Relaxed structures: amorphous Ga25Se75

A learned potential made each cell by melting and quenching, and DFT then relaxed it at 0 K.

A cell of the glass, with its volume free (Ga24Se73), relaxed in r2SCAN+rVV10:
97
Lattice="13.8583 0 0 0 13.8583 0 0 0 13.8583" pbc="T T T"
Ga 11.825 5.191 0.022
Se 3.325 5.962 0.178
Se 5.157 9.172 0.177
Se 10.568 7.62 0.416
Ga 0.84 2.962 0.633
Se 12.804 1.457 0.779
Ga 11.677 11.222 0.94
Se 2.928 0.363 1.188
Ga 6.861 1.724 1.302
Se 3.675 8.027 1.507
Se 10.194 13.111 1.493
Ga 0.507 13.562 1.511
Ga 8.103 11.884 1.656
Se 5.017 3.33 1.815
Se 8.565 3.293 2.112
Se 6.217 13.398 2.231
Se 11.578 4.872 2.362
Se 7.109 6.928 2.536
Se 12.272 9.892 2.815
Ga 6.731 4.626 3.026
Ga 3.46 1.962 3.095
Se 1.277 3.126 3.075
Se 0.878 7.087 3.198
Se 8.121 10.082 3.24
Se 0.83 12.937 3.724
Ga 13.418 5.225 3.821
Se 4.209 10.424 3.783
Se 11.624 1.351 4.067
Ga 10.389 9.667 4.205
Ga 0.083 1.215 4.46
Ga 5.997 13.792 4.613
Ga 7.827 7.04 4.8
Se 10.338 7.203 4.822
Se 2.102 10.058 4.759
Se 4.343 1.472 5.225
Se 4.45 6.299 5.155
Se 8.345 13.614 5.188
Se 1.838 7.772 5.283
Se 6.528 4.989 5.444
Ga 7.791 11.055 5.468
Se 5.323 11.589 5.589
Ga 11.455 2.889 5.8
Se 9.325 3.935 5.955
Se 13.192 4.534 6.058
Se 3.071 4.693 6.111
Se 10.11 10.829 6.381
Se 7.157 8.641 6.492
Se 0.891 1.688 6.678
Se 10.966 7.201 7.118
Se 13.579 12.043 7.056
Se 1.686 13.347 7.067
Ga 8.896 0.579 7.426
Ga 9.299 8.816 7.586
Se 11.258 1.261 7.732
Se 7.373 2.474 7.687
Se 3.924 8.898 7.964
Se 4.231 4.637 8.219
Ga 9.286 4.085 8.36
Se 6.364 12.211 8.392
Se 4.757 0.355 8.796
Se 3.329 10.761 9.231
Se 12.753 11.729 9.23
Se 8.317 12.971 9.295
Se 0.847 4.812 9.426
Se 10.869 2.754 9.541
Se 2.751 3.413 9.518
Se 7.961 5.654 9.467
Se 5.279 7.75 9.547
Se 13.66 9.551 9.637
Se 6.283 1.79 9.743
Se 9.007 9.243 9.98
Se 1.717 6.824 10.223
Se 6.628 9.281 10.589
Se 0.14 1.226 10.742
Se 11.786 6.611 10.724
Se 1.585 13.218 10.691
Ga 9.458 6.878 10.817
Se 3.737 0.03 11.075
Se 2.358 9.979 11.279
Se 10.758 13.195 11.473
Ga 12.69 8.645 11.676
Se 5.077 6.049 12.414
Ga 12.733 0.178 12.518
Se 6.281 4.035 12.576
Ga 1.395 6.617 12.586
Se 10.42 3.717 12.664
Se 7.437 1.281 12.904
Se 0.07 4.569 12.87
Se 10.781 9.703 12.949
Se 3.858 10.83 12.955
Ga 9.052 13.324 13.096
Se 8.523 6.989 13.194
Se 7.64 11.376 13.273
Se 2.739 2.035 13.393
Se 0.319 8.443 13.558
Se 13.722 11.984 13.627
Ga 8.414 4.396 13.664

A cell of the glass, with its volume free (Ga26Se77), relaxed in r2SCAN+rVV10:
103
Lattice="14.3371 0 0 0 14.3371 0 0 0 14.3371" pbc="T T T"
Ga 11.486 3.154 0.019
Ga 9.205 12.166 0.13
Ga 4.672 7.713 0.179
Ga 8.657 1.86 0.49
Ga 1.538 9.691 0.469
Se 7.574 14.045 0.558
Se 4.869 1.878 0.683
Se 7.013 7.786 0.751
Se 2.575 2.327 0.913
Se 6.109 11.064 1.012
Se 0.674 5.998 1.235
Ga 2.873 4.733 1.265
Se 11.237 5.152 1.452
Se 10.816 1.493 1.646
Se 13.599 9.872 1.565
Se 7.701 3.621 1.751
Se 3.155 8.629 1.827
Se 9.776 10.683 1.904
Se 14.111 2.448 2.08
Se 13.594 12.082 2.148
Se 3.67 13.39 2.308
Ga 13.395 4.683 2.546
Ga 9.868 3.49 2.697
Se 4.918 11.545 2.955
Ga 11.29 11.954 3.155
Se 4.185 5.097 3.287
Se 9.863 13.833 3.903
Se 4.429 1.99 4.126
Se 7.582 6.089 4.232
Se 6.76 1.834 4.374
Se 9.694 7.121 4.472
Se 1.331 9.524 4.549
Se 1.205 11.856 4.607
Se 3.514 14.208 4.578
Se 13.166 5.658 4.777
Se 2.589 5.414 4.947
Se 13.497 0.441 4.979
Se 9.956 3.124 5.071
Se 4.756 8.123 5.142
Se 1.614 3.237 5.168
Se 11.774 10.957 5.389
Ga 11.213 0.965 5.452
Ga 10.871 5.362 5.575
Se 7.901 10.956 5.783
Ga 9.773 12.354 5.843
Ga 13.543 12.536 5.882
Se 6.277 6.516 6.096
Ga 14.192 4.188 6.507
Se 6.963 1.23 6.627
Se 0.577 8.714 6.613
Se 4.558 9.837 6.74
Se 12.756 2.403 7.347
Se 10.194 14.136 7.447
Se 8.764 9.547 7.454
Se 3.397 13.682 7.666
Se 6.941 3.278 7.779
Se 4.678 3.827 7.912
Se 10.714 5.749 7.921
Ga 2.61 9.083 7.878
Se 14.032 12.8 8.233
Se 0.366 5.667 8.273
Se 5.517 13.561 8.577
Se 11.408 3.683 8.93
Se 2.303 1.082 9.019
Se 5.451 7.544 9.127
Ga 11.849 13.435 9.095
Se 7.54 10.138 9.353
Se 3.099 7.145 9.476
Se 13.358 8.807 9.52
Se 4.029 2.398 9.727
Se 2.443 10.775 9.663
Ga 0.036 10.911 9.87
Ga 13.524 4.599 10.018
Se 10.929 11.418 10.088
Se 6.645 5.829 10.191
Se 5.517 11.98 10.321
Se 12.149 0.951 10.522
Ga 8.616 11.758 10.808
Se 8.25 14.229 10.846
Se 0.366 2.798 11.043
Ga 2.773 8.909 11.183
Se 8.195 6.928 11.596
Ga 13.277 8.263 11.819
Se 14.263 12.217 11.84
Ga 10.334 0.55 11.945
Se 1.987 4.367 11.915
Se 12.687 5.835 12.024
Se 4.613 13.252 12.167
Ga 12.063 11.515 12.269
Se 4.825 9.189 12.41
Ga 6.648 0.171 12.696
Se 9.674 2.779 12.75
Se 1.177 8.217 12.838
Se 5.829 2.421 12.903
Se 8.177 10.724 12.894
Se 11.789 9.366 13.332
Ga 0.241 4.965 13.393
Ga 4.396 11.234 13.646
Se 4.094 5.541 13.731
Se 7.812 6.043 13.733
Se 11.178 13.341 13.661
Se 13.805 2.609 13.997
Se 2.215 11.918 14.288

A cell of the glass, with its volume free (Ga24Se73), relaxed in r2SCAN+rVV10:
97
Lattice="14.0025 0 0 0 14.0025 0 0 0 14.0025" pbc="T T T"
Ga 1.029 3.922 0.04
Ga 13.98 7.936 0.034
Ga 0.734 0.133 0.118
Se 7.378 6.039 0.137
Se 3.249 0.246 0.221
Se 9.312 0.022 0.311
Se 4.755 10.35 0.472
Ga 12.436 11.27 0.63
Se 10.676 2.513 0.836
Ga 4.094 2.545 0.863
Se 8.902 9.4 0.893
Ga 6.973 10.867 0.889
Se 6.438 2.115 1.198
Se 0.582 12.037 1.167
Se 0.126 2.1 1.444
Se 0.104 5.811 1.395
Se 12.347 8.974 1.575
Se 10.85 12.694 1.905
Ga 7.971 7.382 2.036
Se 3.18 13.605 2.505
Ga 9.4 10.949 2.704
Se 10.003 6.284 2.759
Se 2.037 6.407 2.752
Se 3.47 3.337 3.02
Ga 1.874 1.596 3.131
Se 1.944 8.726 3.148
Se 7.148 11.814 3.121
Se 6.243 7.806 3.572
Ga 13.644 9.121 3.725
Se 8.862 3.656 3.997
Se 6.811 0.742 4.21
Se 12.664 0.536 4.384
Ga 7.158 9.729 4.548
Se 6.672 3.094 4.574
Ga 10.358 7.556 4.732
Se 13.115 11.23 4.666
Se 9.656 9.896 4.862
Se 12.764 7.262 5.107
Se 0.671 1.414 5.238
Se 3.089 11.852 5.473
Se 10.853 1.577 5.628
Se 9.877 13.343 5.842
Se 3.426 6.477 5.885
Se 11.898 4.226 5.998
Se 2.35 4.273 6.012
Ga 9.507 4.411 6.227
Ga 0.869 11.215 6.242
Se 7.616 13.837 6.189
Se 4.067 9.803 6.285
Se 8.769 6.7 6.416
Se 6.288 10.323 6.702
Ga 13.176 8.075 7.436
Se 8.556 2.806 7.683
Se 1.128 9.39 7.705
Se 0.28 13.236 7.747
Se 4.381 6.786 7.85
Se 5.112 2.976 7.956
Se 2.731 3.471 8.108
Se 11.282 9.127 8.335
Se 4.126 12.832 8.259
Ga 12.359 4.39 8.353
Se 0.191 5.967 8.433
Ga 9.779 7.351 8.546
Se 12.911 2.144 8.823
Se 12.636 12.052 9.018
Se 8.96 12.254 9.239
Ga 2.118 13.282 9.459
Se 10.785 13.613 9.539
Ga 8.947 3.863 9.761
Se 10.737 5.51 9.818
Se 7.841 8.05 9.812
Se 3.176 8.068 9.993
Se 5.645 2.885 10.204
Se 5.441 13.086 10.219
Se 6.001 10.838 10.413
Se 6.919 4.833 10.61
Se 2.397 1.309 10.698
Ga 0.131 2.038 10.84
Ga 0.558 5.957 10.86
Se 2.952 6.035 11.135
Se 10.011 2.193 11.181
Ga 8.309 11.138 11.299
Se 1.697 11.632 11.318
Ga 13.362 12.197 11.43
Ga 1.517 9.149 11.505
Se 13.331 7.919 11.625
Se 9.112 8.888 11.585
Se 13.526 4.083 12.094
Se 13.057 0.411 12.366
Se 11.654 10.916 12.419
Se 5.365 8.919 12.71
Se 7.461 1.791 13.155
Se 9.424 3.382 13.18
Se 3.205 3.899 13.162
Se 7.61 12.535 13.21
Se 5.221 6.73 13.593
Se 2.112 8.8 13.776

A cell of the glass, with its volume free (Ga26Se77), relaxed in r2SCAN+rVV10:
103
Lattice="14.2594 0 0 0 14.2594 0 0 0 14.2594" pbc="T T T"
Ga 1.05 6.302 0.112
Se 11.712 4.962 0.313
Se 6.196 12.609 0.358
Se 4.969 2.255 0.577
Ga 13.31 10.252 0.635
Se 8.165 1.417 0.668
Se 7.105 4.939 0.875
Se 8.656 6.673 0.99
Se 3.151 5.453 1.134
Se 1.38 10.896 1.083
Se 0.113 7.494 1.89
Se 13.069 0.898 2.022
Ga 12.428 6.179 2.373
Se 5.841 12.077 2.585
Se 9.903 12.61 2.638
Se 4.447 1.543 2.74
Se 9.301 1.973 2.656
Se 6.915 9.965 2.775
Se 10.286 10.275 2.785
Se 12.609 10.182 2.916
Se 0.488 1.308 3.612
Se 13.314 4.155 3.599
Se 10.617 7.016 3.647
Se 3.214 8.718 3.658
Se 1.289 13.399 3.893
Se 5.942 2.746 4.133
Se 7.721 1.216 4.214
Se 2.469 4.738 4.383
Se 5.762 6.535 4.483
Ga 5.575 8.961 4.462
Se 11.478 3.273 4.773
Se 1.874 10.287 4.819
Se 10.051 13.181 4.894
Ga 3.418 6.733 5.222
Ga 0.35 5.376 5.3
Se 13.856 12.402 5.265
Se 4.606 13.413 5.334
Se 14.13 7.662 5.465
Ga 11.779 7.596 5.687
Se 8.042 12.207 5.731
Se 8.457 8.431 5.82
Ga 3.517 11.438 6.108
Se 8.338 4.262 6.153
Ga 7.369 6.418 6.349
Se 11.606 9.937 6.582
Se 5.435 10.026 6.658
Se 13.289 14.01 6.85
Ga 11.877 3.934 7.04
Se 2.674 7.244 7.404
Ga 4.564 0.11 7.519
Se 2.663 1.615 7.499
Se 0.033 4.353 7.483
Se 11.112 6.209 7.64
Ga 9.377 9.622 7.65
Se 6.818 0.956 7.895
Ga 7.129 3.377 7.958
Se 8.562 11.893 7.952
Se 4.983 4.612 8.162
Se 2.313 11.891 8.206
Ga 1.044 14.065 8.151
Se 11.048 2.091 8.253
Ga 4.547 8.331 8.25
Se 6.329 6.54 8.563
Ga 13.304 6.268 8.738
Ga 12.043 9.719 8.985
Se 14.167 8.507 9.209
Se 4.246 12.744 9.262
Se 9.974 8.79 9.804
Ga 2.311 1.911 9.949
Se 12.433 11.78 10.086
Ga 6.686 1.316 10.31
Ga 10.265 2.96 10.299
Se 7.845 3.469 10.296
Se 0.634 0.334 10.409
Se 4.492 9.379 10.358
Se 1.868 4.157 10.544
Ga 4.231 4.298 10.633
Se 13.037 4.876 10.784
Se 9.695 13.888 10.956
Se 10.767 5.21 11.094
Se 4.504 1.927 11.179
Ga 0.291 8.95 11.631
Se 1.595 11.016 11.7
Se 7.432 13.791 11.653
Se 5.475 5.735 11.96
Ga 4.131 7.672 11.986
Se 10.685 1.418 12.098
Se 1.678 7.049 12.143
Ga 11.552 10.982 12.126
Se 7.816 9.566 12.803
Se 8.916 7.521 13.023
Se 12.55 8.838 12.999
Se 9.417 11.199 13.305
Se 4.229 12.6 13.302
Ga 0.665 12.428 13.514
Se 13.726 4.48 13.591
Ga 3.1 10.47 13.633
Se 8.332 3.429 13.756
Se 12.539 12.432 13.9
Se 1.801 0.216 14.043
Se 4.521 8.665 14.142
Se 14.064 1.498 14.248
Se 3.05 3.488 14.19

A cell of the glass, with its volume free (Ga24Se73), relaxed in r2SCAN+rVV10:
97
Lattice="14.0773 0 0 0 14.0773 0 0 0 14.0773" pbc="T T T"
Se 0.076 3.156 0.058
Se 1.61 9.322 0.341
Se 3.906 3.381 0.444
Se 0.055 12.824 0.757
Ga 2.982 5.505 0.903
Se 12.575 6.686 1.019
Se 7.663 2.107 1.335
Se 4.716 7.312 1.277
Se 9.247 3.823 1.519
Se 4.564 11.566 1.83
Ga 13.599 4.614 1.907
Ga 0.386 7.875 1.991
Ga 3.436 9.387 1.972
Ga 5.574 3.044 2.077
Se 9.665 12.74 2.262
Se 1.521 5.777 2.802
Se 11.693 12.302 3.305
Se 11.567 9.878 3.36
Se 12.394 3.397 3.518
Se 5.879 4.988 3.49
Se 4.977 1.046 3.646
Ga 6.345 11.133 3.582
Se 6.869 8.844 3.67
Se 13.886 9.41 3.744
Ga 3.615 12.997 3.661
Se 7.854 12.989 3.754
Se 10.464 6.889 3.87
Se 1.296 13.306 3.919
Se 2.76 8.589 4.082
Ga 11.846 5.252 4.865
Se 3.778 2.576 5.201
Se 8.641 1.948 5.459
Se 5.775 3.753 5.472
Se 4.886 11.964 5.488
Se 9.864 10.439 5.693
Se 13.738 6.469 5.842
Ga 3.554 9.97 5.82
Ga 10.184 8.077 5.875
Se 10.537 0.652 5.965
Ga 6.847 8.782 6.028
Ga 1.094 12.753 6.2
Se 6.965 0.863 6.683
Se 0.035 2.333 6.671
Se 10.654 4.423 6.894
Se 2.952 4.907 6.902
Se 8.293 7.069 7.039
Se 4.726 8.271 7.108
Se 1.56 10.481 7.085
Se 7.879 10.729 7.142
Se 12.878 12.747 7.134
Ga 0.546 4.671 7.183
Ga 11.715 2.294 7.263
Se 12.124 7.953 7.545
Se 2.68 13.985 7.622
Ga 11.649 5.796 8.632
Ga 0.956 1.188 8.668
Ga 8.414 8.88 8.696
Ga 2.625 11.814 8.839
Se 7.481 1.547 8.864
Se 3.51 4.323 9.097
Se 4.924 11.596 9.247
Se 10.691 9.418 9.278
Se 13.273 13.594 9.286
Se 13.923 5.312 9.38
Ga 4.85 9.195 9.429
Se 11.605 1.897 9.646
Se 5.581 5.481 9.554
Se 8.156 13.59 9.78
Se 2.649 8.596 10.195
Se 6.868 8.304 10.387
Ga 13.427 3.238 10.538
Se 10.217 5.727 10.489
Se 0.956 11.91 10.611
Se 1.401 2.1 10.772
Ga 10.985 7.881 11.184
Se 13.311 8.258 11.532
Ga 6.609 13.311 11.628
Se 5.486 4.661 11.761
Se 5.006 0.981 11.927
Se 6.691 2.644 11.922
Se 5.763 11.133 12.134
Se 2.759 12.458 12.201
Se 9.822 0.803 12.268
Ga 2.763 8.103 12.51
Se 12.552 4.147 12.652
Se 1.919 5.837 12.783
Ga 13.629 6.403 12.916
Se 9.227 11.144 13.048
Se 5.058 7.861 13.096
Se 12.462 13.121 13.276
Se 10.09 8.464 13.366
Se 9.203 4.921 13.522
Se 8.301 13.455 13.465
Se 8.205 7.044 13.595
Se 1.878 13.918 13.763
Se 11.393 1.099 13.944
Se 7.184 10.653 14.03

A cell of the glass, with its volume free (Ga26Se77), relaxed in r2SCAN+rVV10:
103
Lattice="14.4197 0 0 0 14.4197 0 0 0 14.4197" pbc="T T T"
Se 6.917 3.901 0.172
Se 10.205 1.788 0.348
Se 6.938 9.32 0.319
Se 13.619 10.551 0.484
Se 1.058 5.819 1.35
Se 13.324 5.163 1.55
Se 11.509 10.614 1.556
Se 11.258 0.396 1.833
Ga 8.179 2.744 1.863
Ga 9.269 13.501 2.13
Se 4.309 7.332 2.202
Se 9.821 4.355 2.404
Se 7.37 0.573 2.64
Ga 6.088 8.926 2.591
Se 0.479 9.956 2.677
Se 7.932 7.362 2.891
Se 2.56 2.189 3.165
Se 13.039 3.393 3.268
Se 6.019 3.802 3.431
Ga 12.575 9.714 3.528
Se 14.387 13.319 3.538
Se 9.735 11.866 3.728
Se 11.664 7.537 3.94
Se 5.645 10.805 3.91
Ga 0.581 2.299 4.369
Ga 6.779 5.899 4.429
Ga 10.036 4.116 4.741
Ga 9.48 7.818 4.736
Se 0.914 6.691 4.817
Ga 7.761 11.22 4.813
Se 1.884 10.08 4.94
Ga 7.595 0.948 5.045
Se 3.83 13.438 4.963
Se 13.597 0.516 5.076
Ga 1.569 12.468 5.062
Ga 3.532 1.416 5.169
Se 12.372 4.354 5.308
Se 5.788 2.574 5.477
Se 9.795 1.826 5.619
Se 5.09 7.147 5.638
Se 12.604 11.017 5.6
Se 2.456 5.273 5.764
Se 8.689 5.723 5.959
Se 7.151 13.356 6.201
Se 8.641 9.501 6.307
Se 0.898 3.541 6.498
Ga 0.1 9.77 6.524
Se 14.081 7.428 6.697
Ga 10.806 10.406 7.138
Se 2.637 2.104 7.328
Ga 3.835 12.861 7.365
Se 1.317 12.961 7.535
Se 5.096 6.088 7.712
Se 4.917 10.768 7.739
Ga 10.134 2.314 8.027
Se 10.443 12.589 7.99
Ga 6.898 14.26 8.434
Se 10.502 4.683 8.507
Se 11.405 8.524 8.515
Se 0.672 10.905 8.548
Se 4.584 0.369 8.606
Se 6.753 3.536 8.608
Se 12.001 0.952 8.818
Se 6.862 7.213 8.921
Se 8.159 1.757 9.387
Ga 8.234 5.173 9.514
Se 1.134 5.141 9.732
Se 13.792 6.722 9.724
Ga 5.449 11.403 9.937
Se 13.319 2.551 9.993
Se 3.211 8.156 10.021
Se 9.733 8.926 10.118
Ga 9.754 12.435 10.229
Se 7.262 12.984 10.408
Ga 11.659 4.164 10.63
Se 3.244 12.092 10.799
Ga 5.466 7.793 10.93
Se 10.554 0.149 11.186
Se 2.515 6.172 11.303
Se 6.517 9.868 11.449
Se 0.037 9.946 11.541
Se 12.501 6.197 11.583
Ga 2.437 9.938 11.617
Se 10.434 10.599 11.596
Se 8.598 5.491 11.841
Se 5.098 2.074 11.94
Se 2.943 1.25 12.048
Se 9.84 3.512 12.072
Se 5.318 6.199 12.684
Ga 3.436 13.436 12.885
Se 0.211 3.47 12.992
Se 14.373 14.074 13.018
Se 8.975 0.156 13.147
Se 14.055 8.679 13.472
Ga 5.437 10.781 13.565
Se 3.297 9.623 13.866
Se 5.528 13.08 13.914
Se 13.785 1.611 14.168
Se 2.056 4.2 14.18
Se 5.154 2.43 14.286
Se 9.171 12.576 14.295
Se 1.571 12.965 14.303
Ga 4.966 7.808 14.403
